Relaxed surfaces of La2Ru2Ga3 (P-1)

Miller indices refer to the conventional cell with roughly a = 4.1 Å, b = 5.5 Å, c = 7.3 Å, alpha = 69.9°, beta = 75.2°, gamma = 70.4°. A slab's termination, or an adsorbate's site, needn't be the most stable one. Unless it was free, the lattice is the bulk crystal's, which may come from another functional.

A (010) slab (6 Ga, 4 La and 4 Ru atoms), relaxed in r2SCAN:
14
Lattice="4.1027 0 0 -1.8449 7.0598 0 0 0 25.254" pbc="T T F"
La 1.885 0.933 8.081
Ga -0.175 2.861 9.522
Ru 3.757 0.148 9.835
Ga -0.145 5.597 9.994
Ru 1.893 4.205 10.373
Ga 1.785 1.599 11.031
La -0.264 3.4 12.615
La 1.95 6.54 12.639
Ga 1.747 1.281 14.223
Ru -0.206 5.735 14.881
Ga 1.832 4.343 15.26
Ru -0.226 2.732 15.419
Ga 3.706 0.019 15.732
La 1.646 1.947 17.173

A (010) slab with H added as an adsorbate (12 Ga, 1 H, 8 La and 8 Ru atoms), relaxed in r2SCAN with the first 14 atoms held:
29
Lattice="2.2578 7.0598 0 -8.2054 0 0 0 0 25.254" pbc="T T F"
La -6.32 0.933 6.831
La -2.217 0.933 6.831
Ga -4.278 2.861 8.272
Ga -0.175 2.861 8.272
Ru -4.448 0.148 8.585
Ru -0.346 0.148 8.585
Ga -4.248 5.597 8.744
Ga -0.145 5.597 8.744
Ru -6.313 4.205 9.123
Ru -2.21 4.205 9.123
Ga -6.421 1.599 9.781
Ga -2.318 1.599 9.781
La -4.367 3.4 11.365
La -0.264 3.4 11.365
La -2.154 6.552 11.403
La 1.958 6.563 11.393
Ga -6.449 1.294 13.003
Ga -2.367 1.279 12.994
Ru -0.213 5.724 13.637
Ru -4.319 5.755 13.661
Ga -6.374 4.307 14.029
Ga -2.292 4.363 14.033
Ru -0.274 2.721 14.085
Ru -4.32 2.761 14.101
Ga -4.499 0.07 14.5
Ga 1.83 7.027 14.47
La -6.759 1.915 15.99
La -2.338 1.938 16
H -0.437 2.115 17.451

A (010) slab with H added as an adsorbate (12 Ga, 1 H, 8 La and 8 Ru atoms), relaxed in r2SCAN with the first 14 atoms held:
29
Lattice="2.2578 7.0598 0 -8.2054 0 0 0 0 25.254" pbc="T T F"
La -6.32 0.933 6.831
La -2.217 0.933 6.831
Ga -4.278 2.861 8.272
Ga -0.175 2.861 8.272
Ru -4.448 0.148 8.585
Ru -0.346 0.148 8.585
Ga -4.248 5.597 8.744
Ga -0.145 5.597 8.744
Ru -6.313 4.205 9.123
Ru -2.21 4.205 9.123
Ga -6.421 1.599 9.781
Ga -2.318 1.599 9.781
La -4.367 3.4 11.365
La -0.264 3.4 11.365
La -2.141 6.564 11.442
La 1.981 6.552 11.406
Ga -6.469 1.283 13.014
Ga -2.328 1.269 12.971
Ru -4.407 5.735 13.668
Ru -0.194 5.717 13.673
Ga -6.403 4.256 14.038
Ga -2.29 4.363 13.966
Ru -4.302 2.712 14.069
Ru -0.259 2.718 14.154
Ga -0.471 0.03 14.547
Ga -2.31 6.972 14.524
La -6.637 1.872 15.949
La -2.684 1.93 15.901
H -4.625 0.397 16.232

A (010) slab with H added as an adsorbate (12 Ga, 1 H, 8 La and 8 Ru atoms), relaxed in r2SCAN with the first 14 atoms held:
29
Lattice="2.2578 7.0598 0 -8.2054 0 0 0 0 25.254" pbc="T T F"
La -6.32 0.933 6.831
La -2.217 0.933 6.831
Ga -4.278 2.861 8.272
Ga -0.175 2.861 8.272
Ru -4.448 0.148 8.585
Ru -0.346 0.148 8.585
Ga -4.248 5.597 8.744
Ga -0.145 5.597 8.744
Ru -6.313 4.205 9.123
Ru -2.21 4.205 9.123
Ga -6.421 1.599 9.781
Ga -2.318 1.599 9.781
La -4.367 3.4 11.365
La -0.264 3.4 11.365
La -2.145 6.55 11.409
La 1.935 6.527 11.392
Ga -6.48 1.245 13.025
Ga -2.353 1.276 13.006
Ru -0.161 5.69 13.53
Ru -4.375 5.669 13.696
Ga -2.27 4.295 13.938
Ga -6.425 4.211 14.03
Ru -4.346 2.669 14.164
Ru -0.306 2.633 14.417
Ga -0.397 0.034 14.479
Ga -2.234 6.912 14.538
La -6.396 1.828 16.021
La -2.603 1.922 16.013
H -0.369 3.27 15.98

A (010) slab with H added as an adsorbate (12 Ga, 1 H, 8 La and 8 Ru atoms), relaxed in r2SCAN with the first 14 atoms held:
29
Lattice="2.2578 7.0598 0 -8.2054 0 0 0 0 25.254" pbc="T T F"
La -6.32 0.933 6.831
La -2.217 0.933 6.831
Ga -4.278 2.861 8.272
Ga -0.175 2.861 8.272
Ru -4.448 0.148 8.585
Ru -0.346 0.148 8.585
Ga -4.248 5.597 8.744
Ga -0.145 5.597 8.744
Ru -6.313 4.205 9.123
Ru -2.21 4.205 9.123
Ga -6.421 1.599 9.781
Ga -2.318 1.599 9.781
La -4.367 3.4 11.365
La -0.264 3.4 11.365
La -2.203 6.54 11.374
La 1.983 6.568 11.356
Ga -6.448 1.32 12.984
Ga -2.355 1.273 12.987
Ru -4.24 5.708 13.58
Ga -6.363 4.398 13.962
Ru -0.192 5.86 13.961
Ga -2.23 4.314 14.089
Ru -4.343 2.73 14.188
Ru -0.187 2.73 14.195
Ga -4.575 0.091 14.463
Ga -0.247 0.055 14.453
H -0.274 6.218 15.573
La -2.396 1.801 15.926
La -6.522 2.098 15.983

A (010) slab with CH3 added as an adsorbate (1 C, 12 Ga, 3 H, 8 La and 8 Ru atoms), relaxed in r2SCAN with the first 14 atoms held:
32
Lattice="2.2578 7.0598 0 -8.2054 0 0 0 0 25.254" pbc="T T F"
La -6.32 0.933 6.831
La -2.217 0.933 6.831
Ga -4.278 2.861 8.272
Ga -0.175 2.861 8.272
Ru -4.448 0.148 8.585
Ru -0.346 0.148 8.585
Ga -4.248 5.597 8.744
Ga -0.145 5.597 8.744
Ru -6.313 4.205 9.123
Ru -2.21 4.205 9.123
Ga -6.421 1.599 9.781
Ga -2.318 1.599 9.781
La -4.367 3.4 11.365
La -0.264 3.4 11.365
La -2.155 6.552 11.403
La 1.955 6.568 11.402
Ga -6.446 1.296 13.005
Ga -2.369 1.285 12.999
Ru -0.225 5.728 13.643
Ru -4.301 5.755 13.653
Ga -6.372 4.324 14.022
Ga -2.291 4.35 14.04
Ru -0.262 2.728 14.08
Ru -4.331 2.77 14.09
Ga -4.494 0.095 14.497
Ga 1.841 7.016 14.487
La -6.764 1.932 16.002
La -2.293 1.936 16.006
C -0.476 2.338 17.983
H -1.088 3.255 18.091
H -1.013 1.546 18.536
H 0.393 2.55 18.631

A (010) slab (12 Ga, 8 La and 8 Ru atoms), relaxed in r2SCAN with the first 14 atoms held:
28
Lattice="2.2578 7.0598 0 -8.2054 0 0 0 0 25.254" pbc="T T F"
La -6.32 0.933 6.831
La -2.217 0.933 6.831
Ga -4.278 2.861 8.272
Ga -0.175 2.861 8.272
Ru -4.448 0.148 8.585
Ru -0.346 0.148 8.585
Ga -4.248 5.597 8.744
Ga -0.145 5.597 8.744
Ru -6.313 4.205 9.123
Ru -2.21 4.205 9.123
Ga -6.421 1.599 9.781
Ga -2.318 1.599 9.781
La -4.367 3.4 11.365
La -0.264 3.4 11.365
La -2.152 6.542 11.389
La 1.95 6.542 11.389
Ga -6.457 1.281 12.975
Ga -2.358 1.279 12.976
Ru -4.306 5.732 13.632
Ru -0.201 5.733 13.634
Ga -6.372 4.339 14.006
Ga -2.271 4.341 14.007
Ru -4.335 2.727 14.171
Ru -0.233 2.725 14.171
Ga -4.493 0.017 14.48
Ga -0.388 0.019 14.479
La -6.547 1.95 15.926
La -2.443 1.947 15.924
